Computed properties of HfZr3Zn2Al6 (R3m)

This crystal was modelled from Sc2ZnAl3 (R-3m; itself a constructed crystal) by replacing 25% of the Sc by Hf in an ordered pattern, then replacing Sc by Zr.

r2SCAN: meta-GGA DFT (VASP), gave the structure
PBEsol: plane-wave DFT (VASP), relaxed for itself
PET-OMat-S: machine-learned potential, relaxed for itself
vdW-DF3-opt1: plane-wave DFT (Quantum ESPRESSO), relaxed for itself

Computing times, on virtual CPUs of a shared Intel Xeon server
Method | k-points | One run
r2SCAN (VASP) | 7×7×7 | not given
PBEsol (VASP) | 7×7×7 | not given
vdW-DF3-opt1 (Quantum ESPRESSO) | 7×7×7 | 4.1 min on 8 CPUs
PET-OMat-S | n/a | under 1 s on 1 CPU
One run is the wall time to compute the 12-atom cell from scratch, at fixed geometry with those k-points, plus any analysis of its bands, orbitals and charges, which differs between methods.

vdW-DF3-opt1 is a nonlocal van der Waals functional of the third generation, whose exchange and kernel were fitted together to molecular dimers. The density of states is a broadened average over interpolated bands, and can be 20% or more from the value at the Fermi level itself.

data_HfZr3Zn2Al6
_symmetry_space_group_name_H-M 'R3m'
_symmetry_Int_Tables_number 160
_cell_length_a 5.291
_cell_length_b 5.291
_cell_length_c 25.424
_cell_angle_alpha 90
_cell_angle_beta 90
_cell_angle_gamma 120
loop_
_atom_site_label
_atom_site_fract_x
_atom_site_fract_y
_atom_site_fract_z
Al1 0.5001 0.0003 0.2498
Al2 0.1667 0.3334 0.0836
Hf1 0 0 0.8121
Zr1 0 0 0.3122
Zr2 0 0 0.6881
Zr3 0 0 0.1876
Zn1 0 0 0.0001
Zn2 0 0 0.4999

At 0 K, PET-OMat-S finds no imaginary vibration in a supercell of 48 atoms.

Property | Method and value
Formation energy (eV/atom) | r2SCAN gives −0.565, PBEsol gives −0.511, PET-OMat-S gives −0.499
Volume per atom (Å³) | r2SCAN gives 17.12, PBEsol gives 16.90, PET-OMat-S gives 17.36, vdW-DF3-opt1 gives 16.88
Bulk modulus (GPa) | PET-OMat-S gives 113
Density of states within 0.4 eV of E_F (states/eV per atom) | r2SCAN gives 0.46, PBEsol gives 0.51, vdW-DF3-opt1 gives 0.51

It has no band gap in r2SCAN, and the states at the Fermi level are mainly Zr d.